Relaxed structures from a DFT study of these cases:
- a 2-atom Ag cluster on bare GaAs(110)
- a single Ag adatom on bare GaAs(110)
- a 3-atom Ag cluster on bare GaAs(110)
- a 4-atom Ag cluster on bare GaAs(110)
- a 5-atom Ag cluster on bare GaAs(110)
- a 6-atom Ag cluster on bare GaAs(110)

They can include metastable forms and reference structures, such as a clean host or a free molecule. Learned potentials proposed many of the starting structures, and made any amorphous part.

A slab (Ag6As30Ga30), relaxed in r2SCAN+rVV10 with the first 24 atoms held:
66
Lattice="11.9803 0 0 0 11.2952 0 0 0 27" pbc="T T F"
As 1.997 1.584 2
As 5.99 1.584 2
As 9.984 1.584 2
As 1.997 7.231 2
As 5.99 7.231 2
As 9.984 7.231 2
Ga 0 0.396 2.671
Ga 3.993 0.396 2.671
Ga 7.987 0.396 2.671
Ga 0 6.044 2.671
Ga 3.993 6.044 2.671
Ga 7.987 6.044 2.671
Ga 1.997 2.787 4.159
Ga 5.99 2.787 4.159
Ga 9.984 2.787 4.159
As 0 4.21 4.238
As 3.993 4.21 4.238
As 7.987 4.21 4.238
Ga 1.997 8.434 4.159
Ga 5.99 8.434 4.159
Ga 9.984 8.434 4.159
As 0 9.858 4.238
As 3.993 9.858 4.238
As 7.987 9.858 4.238
As 2.005 1.403 6.207
As 5.983 1.438 6.244
As 9.973 1.396 6.181
Ga 7.974 5.648 6.229
Ga 0.004 5.664 6.221
As 2.008 7.085 6.237
As 5.983 7.088 6.242
As 9.975 7.075 6.236
Ga 4.007 11.28 6.248
Ga 7.967 11.282 6.241
Ga 11.976 11.279 6.243
Ga 3.996 5.638 6.251
As 11.974 4.155 8.141
Ga 9.984 2.719 8.227
As 7.989 4.165 8.195
Ga 1.978 2.725 8.271
As 3.993 4.184 8.261
Ga 1.949 8.505 8.252
Ga 6.047 8.514 8.259
Ga 9.966 8.493 8.256
As 3.997 9.887 8.291
As 11.953 9.944 8.269
As 8.008 9.979 8.281
Ga 6.008 2.72 8.367
Ga 8.006 5.958 9.781
Ga 4.106 0.417 9.905
Ga 3.993 5.993 9.861
Ga 11.94 5.736 9.954
As 9.973 1.537 10.337
Ga 7.98 0.049 10.424
As 1.958 1.433 10.374
As 1.937 7.159 10.371
As 6.026 7.182 10.414
As 9.984 7.179 10.419
Ga 11.891 11.275 10.408
As 6.053 1.611 10.568
Ag 1.419 3.627 11.506
Ag 10.684 3.65 11.527
Ag 0.587 9.06 11.511
Ag 7.309 9.152 11.518
Ag 9.942 9.775 11.563
Ag 0.095 5.758 12.522

A slab (Ag6As30Ga30), relaxed in r2SCAN+rVV10 with the first 24 atoms held:
66
Lattice="11.9803 0 0 0 11.2952 0 0 0 27" pbc="T T F"
As 1.997 1.584 2
As 5.99 1.584 2
As 9.984 1.584 2
As 1.997 7.231 2
As 5.99 7.231 2
As 9.984 7.231 2
Ga 0 0.396 2.671
Ga 3.993 0.396 2.671
Ga 7.987 0.396 2.671
Ga 0 6.044 2.671
Ga 3.993 6.044 2.671
Ga 7.987 6.044 2.671
Ga 1.997 2.787 4.159
Ga 5.99 2.787 4.159
Ga 9.984 2.787 4.159
As 0 4.21 4.238
As 3.993 4.21 4.238
As 7.987 4.21 4.238
Ga 1.997 8.434 4.159
Ga 5.99 8.434 4.159
Ga 9.984 8.434 4.159
As 0 9.858 4.238
As 3.993 9.858 4.238
As 7.987 9.858 4.238
As 1.999 1.432 6.227
As 5.987 1.432 6.227
As 9.983 1.413 6.214
Ga 0 5.647 6.244
Ga 3.993 5.635 6.245
Ga 7.986 5.647 6.244
As 2.006 7.077 6.237
As 5.98 7.077 6.237
As 9.983 7.072 6.217
Ga 0.007 11.289 6.225
Ga 3.993 11.294 6.236
Ga 7.978 11.289 6.225
Ga 9.983 2.819 8.228
Ga 1.962 2.852 8.239
Ga 6.025 2.852 8.239
As 0.008 9.793 8.177
As 7.979 9.795 8.178
As 3.993 9.87 8.244
As 3.993 4.234 8.277
As 8.01 4.278 8.26
As 11.956 4.278 8.26
Ga 2.008 8.381 8.344
Ga 5.978 8.381 8.344
Ga 9.983 8.361 8.316
Ga 0.038 0.288 9.739
Ga 7.952 0.289 9.74
Ga 3.994 0.399 9.819
Ga 3.994 6.081 9.877
Ga 8.016 5.809 10.224
Ga 11.953 5.811 10.224
As 9.985 1.424 10.336
As 1.958 1.569 10.415
As 6.03 1.568 10.415
As 1.98 7.233 10.499
As 6.008 7.231 10.5
As 9.984 7.27 10.466
Ag 0.796 3.656 11.475
Ag 7.186 3.657 11.476
Ag 9.981 3.651 11.543
Ag 8.579 5.594 12.826
Ag 11.385 5.594 12.824
Ag 9.983 6.456 14.909

A slab (Ag6As30Ga30), relaxed in r2SCAN+rVV10 with the first 24 atoms held:
66
Lattice="11.9803 0 0 0 11.2952 0 0 0 27" pbc="T T F"
As 1.997 1.584 2
As 5.99 1.584 2
As 9.984 1.584 2
As 1.997 7.231 2
As 5.99 7.231 2
As 9.984 7.231 2
Ga 0 0.396 2.671
Ga 3.993 0.396 2.671
Ga 7.987 0.396 2.671
Ga 0 6.044 2.671
Ga 3.993 6.044 2.671
Ga 7.987 6.044 2.671
Ga 1.997 2.787 4.159
Ga 5.99 2.787 4.159
Ga 9.984 2.787 4.159
As 0 4.21 4.238
As 3.993 4.21 4.238
As 7.987 4.21 4.238
Ga 1.997 8.434 4.159
Ga 5.99 8.434 4.159
Ga 9.984 8.434 4.159
As 0 9.858 4.238
As 3.993 9.858 4.238
As 7.987 9.858 4.238
As 1.998 1.41 6.212
As 5.994 1.432 6.227
As 9.982 1.432 6.227
Ga -0.001 5.648 6.243
Ga 3.995 5.648 6.243
Ga 7.987 5.636 6.245
As 1.998 7.072 6.216
As 6 7.079 6.238
As 9.974 7.078 6.238
Ga 4.004 11.288 6.225
Ga 7.988 11.292 6.238
Ga 11.972 11.288 6.225
Ga 1.997 2.817 8.221
Ga 5.956 2.853 8.238
Ga 10.019 2.854 8.237
As 4.002 9.796 8.179
As 11.973 9.794 8.179
As 7.988 9.87 8.248
As 7.987 4.234 8.276
As 0.025 4.278 8.258
As 3.969 4.278 8.258
Ga 1.998 8.362 8.314
Ga 6.002 8.38 8.348
Ga 9.974 8.38 8.347
Ga 4.026 0.293 9.738
Ga 11.946 0.292 9.738
Ga 7.988 0.4 9.821
Ga 7.986 6.079 9.879
Ga 0.035 5.807 10.225
Ga 3.958 5.806 10.229
As 1.996 1.43 10.338
As 5.951 1.569 10.413
As 10.024 1.572 10.413
As 5.97 7.227 10.504
As 10.004 7.226 10.501
As 1.998 7.274 10.465
Ag 2.001 3.707 11.465
Ag 4.801 3.653 11.48
Ag 11.181 3.654 11.483
Ag 0.597 5.59 12.84
Ag 3.409 5.586 12.844
Ag 2.003 6.469 14.919

A slab (Ag6As30Ga30), relaxed in PBEsol with the first 24 atoms held:
66
Lattice="11.9803 0 0 0 11.2952 0 0 0 27" pbc="T T F"
As 1.997 1.584 2
As 5.99 1.584 2
As 9.984 1.584 2
As 1.997 7.231 2
As 5.99 7.231 2
As 9.984 7.231 2
Ga 0 0.396 2.671
Ga 3.993 0.396 2.671
Ga 7.987 0.396 2.671
Ga 0 6.044 2.671
Ga 3.993 6.044 2.671
Ga 7.987 6.044 2.671
Ga 1.997 2.787 4.159
Ga 5.99 2.787 4.159
Ga 9.984 2.787 4.159
As 0 4.21 4.238
As 3.993 4.21 4.238
As 7.987 4.21 4.238
Ga 1.997 8.434 4.159
Ga 5.99 8.434 4.159
Ga 9.984 8.434 4.159
As 0 9.858 4.238
As 3.993 9.858 4.238
As 7.987 9.858 4.238
As 2.01 1.408 6.212
As 9.973 1.392 6.179
Ga 0.011 5.675 6.215
Ga 7.979 5.654 6.232
As 2.017 7.094 6.245
As 5.986 7.096 6.248
As 9.979 7.085 6.248
Ga 0.003 11.28 6.245
Ga 7.964 11.284 6.24
As 5.982 1.447 6.252
Ga 4.003 5.639 6.256
Ga 4.009 11.28 6.253
As 11.974 4.14 8.118
Ga 9.983 2.707 8.232
As 7.996 4.166 8.199
Ga 1.987 2.719 8.29
As 3.996 4.189 8.276
Ga 1.949 8.506 8.273
Ga 6.047 8.515 8.274
Ga 9.969 8.493 8.283
As 3.997 9.895 8.305
As 8.01 9.987 8.289
As 11.955 9.955 8.283
Ga 6.011 2.721 8.386
Ga 8.021 5.968 9.789
Ga 4.119 0.437 9.914
Ga 11.919 5.733 9.916
Ga 3.987 6.004 9.886
Ga 7.978 0.057 10.423
As 1.958 1.441 10.404
As 9.978 1.549 10.362
As 1.913 7.153 10.396
As 6.034 7.192 10.429
Ga 11.893 11.273 10.428
As 9.992 7.207 10.474
As 6.066 1.63 10.602
Ag 1.413 3.652 11.455
Ag 10.692 3.67 11.499
Ag 0.521 9.01 11.471
Ag 7.326 9.131 11.47
Ag 9.924 9.804 11.52
Ag 0.106 5.784 12.462

A slab (Ag6As30Ga30), relaxed in rev-vdW-DF2 with the first 24 atoms held:
66
Lattice="11.9803 0 0 0 11.2952 0 0 0 27" pbc="T T F"
As 1.997 1.584 2
As 5.99 1.584 2
As 9.984 1.584 2
As 1.997 7.231 2
As 5.99 7.231 2
As 9.984 7.231 2
Ga 0 0.396 2.671
Ga 3.993 0.396 2.671
Ga 7.987 0.396 2.671
Ga 0 6.044 2.671
Ga 3.993 6.044 2.671
Ga 7.987 6.044 2.671
Ga 1.997 2.787 4.159
Ga 5.99 2.787 4.159
Ga 9.984 2.787 4.159
As 0 4.21 4.238
As 3.993 4.21 4.238
As 7.987 4.21 4.238
Ga 1.997 8.434 4.159
Ga 5.99 8.434 4.159
Ga 9.984 8.434 4.159
As 0 9.858 4.238
As 3.993 9.858 4.238
As 7.987 9.858 4.238
As 2.004 1.408 6.248
As 9.976 1.398 6.219
As 5.986 1.445 6.286
Ga 4.001 5.634 6.289
Ga 7.977 5.648 6.264
Ga 0.009 5.66 6.266
As 2.013 7.102 6.28
As 5.986 7.105 6.287
As 9.978 7.093 6.282
Ga -0.001 11.257 6.295
Ga 4.01 11.269 6.291
Ga 7.968 11.261 6.293
As 11.977 4.165 8.228
Ga 9.988 2.708 8.3
As 3.994 4.187 8.328
As 7.99 4.168 8.256
Ga 1.979 2.712 8.352
Ga 1.949 8.488 8.352
Ga 6.049 8.492 8.364
Ga 9.966 8.47 8.367
As 3.999 9.893 8.373
As 8.01 9.987 8.385
As 11.951 9.952 8.373
Ga 6.008 2.705 8.452
Ga 8.008 5.929 9.919
Ga 4.122 0.41 10.042
Ga 3.987 5.962 10.01
Ga 11.938 5.739 10.085
As 1.957 1.456 10.503
As 9.97 1.567 10.462
As 1.935 7.18 10.525
Ga 11.888 11.276 10.544
Ga 7.966 0.062 10.55
As 6.027 7.188 10.567
As 9.981 7.188 10.583
As 6.057 1.663 10.72
Ag 1.445 3.626 11.711
Ag 10.665 3.654 11.724
Ag 0.589 9.068 11.717
Ag 7.282 9.165 11.704
Ag 9.929 9.794 11.743
Ag 0.099 5.768 12.713

A slab (Ag6As30Ga30), relaxed in PBEsol with the first 24 atoms held:
66
Lattice="11.9803 0 0 0 11.2952 0 0 0 27" pbc="T T F"
As 1.997 1.584 2
As 5.99 1.584 2
As 9.984 1.584 2
As 1.997 7.231 2
As 5.99 7.231 2
As 9.984 7.231 2
Ga 0 0.396 2.671
Ga 3.993 0.396 2.671
Ga 7.987 0.396 2.671
Ga 0 6.044 2.671
Ga 3.993 6.044 2.671
Ga 7.987 6.044 2.671
Ga 1.997 2.787 4.159
Ga 5.99 2.787 4.159
Ga 9.984 2.787 4.159
As 0 4.21 4.238
As 3.993 4.21 4.238
As 7.987 4.21 4.238
Ga 1.997 8.434 4.159
Ga 5.99 8.434 4.159
Ga 9.984 8.434 4.159
As 0 9.858 4.238
As 3.993 9.858 4.238
As 7.987 9.858 4.238
Ga 3.993 0 6.241
As 2 1.435 6.23
As 5.987 1.435 6.23
As 9.984 1.415 6.217
Ga 3.993 5.639 6.246
Ga 0.002 5.653 6.244
Ga 7.985 5.653 6.244
As 2.009 7.086 6.244
As 5.978 7.086 6.244
As 9.984 7.079 6.223
Ga 0.009 11.291 6.228
Ga 7.978 11.291 6.228
Ga 9.984 2.81 8.24
Ga 1.962 2.851 8.248
Ga 6.025 2.85 8.247
As 0.01 9.792 8.183
As 7.976 9.792 8.183
As 3.993 4.235 8.275
As 8.013 4.278 8.262
As 11.954 4.278 8.263
Ga 9.983 8.358 8.333
As 3.993 9.878 8.26
Ga 2.013 8.377 8.364
Ga 5.974 8.377 8.364
Ga 0.039 0.308 9.73
Ga 7.948 0.308 9.73
Ga 3.993 0.434 9.822
Ga 3.994 6.082 9.873
Ga 8.017 5.819 10.211
Ga 11.951 5.82 10.211
As 9.984 1.437 10.359
As 1.948 1.597 10.437
As 6.038 1.597 10.437
As 1.98 7.233 10.528
As 6.008 7.232 10.528
As 9.984 7.277 10.502
Ag 0.775 3.655 11.444
Ag 7.207 3.657 11.443
Ag 9.981 3.674 11.488
Ag 8.59 5.591 12.793
Ag 11.373 5.592 12.792
Ag 9.982 6.509 14.843

A slab (Ag6As30Ga30), relaxed in rev-vdW-DF2 with the first 24 atoms held:
66
Lattice="11.9803 0 0 0 11.2952 0 0 0 27" pbc="T T F"
As 1.997 1.584 2
As 5.99 1.584 2
As 9.984 1.584 2
As 1.997 7.231 2
As 5.99 7.231 2
As 9.984 7.231 2
Ga 0 0.396 2.671
Ga 3.993 0.396 2.671
Ga 7.987 0.396 2.671
Ga 0 6.044 2.671
Ga 3.993 6.044 2.671
Ga 7.987 6.044 2.671
Ga 1.997 2.787 4.159
Ga 5.99 2.787 4.159
Ga 9.984 2.787 4.159
As 0 4.21 4.238
As 3.993 4.21 4.238
As 7.987 4.21 4.238
Ga 1.997 8.434 4.159
Ga 5.99 8.434 4.159
Ga 9.984 8.434 4.159
As 0 9.858 4.238
As 3.993 9.858 4.238
As 7.987 9.858 4.238
As 1.998 1.45 6.272
As 5.988 1.45 6.272
As 9.983 1.43 6.261
Ga 0 5.629 6.293
Ga 3.993 5.62 6.288
Ga 7.986 5.629 6.293
As 2.006 7.082 6.279
As 5.98 7.082 6.279
As 9.983 7.076 6.257
Ga 0.008 11.286 6.263
Ga 3.993 11.291 6.274
Ga 7.978 11.286 6.262
As 0.009 9.791 8.238
As 7.978 9.792 8.238
Ga 1.96 2.835 8.343
Ga 6.027 2.835 8.343
Ga 9.983 2.793 8.339
As 3.993 9.868 8.309
As 3.993 4.243 8.361
As 8.015 4.287 8.367
As 11.952 4.288 8.367
Ga 9.983 8.337 8.402
Ga 2.01 8.358 8.432
Ga 5.977 8.358 8.432
Ga 0.043 0.264 9.867
Ga 7.945 0.264 9.867
Ga 3.993 0.378 9.948
Ga 3.993 6.075 10.021
Ga 8.021 5.829 10.361
Ga 11.947 5.83 10.361
As 9.984 1.418 10.493
As 1.956 1.579 10.566
As 6.03 1.578 10.566
As 9.983 7.324 10.623
As 1.979 7.273 10.654
As 6.009 7.273 10.654
Ag 0.816 3.67 11.649
Ag 7.167 3.671 11.649
Ag 9.981 3.666 11.698
Ag 8.568 5.616 13.007
Ag 11.396 5.617 13.006
Ag 9.983 6.606 15.062
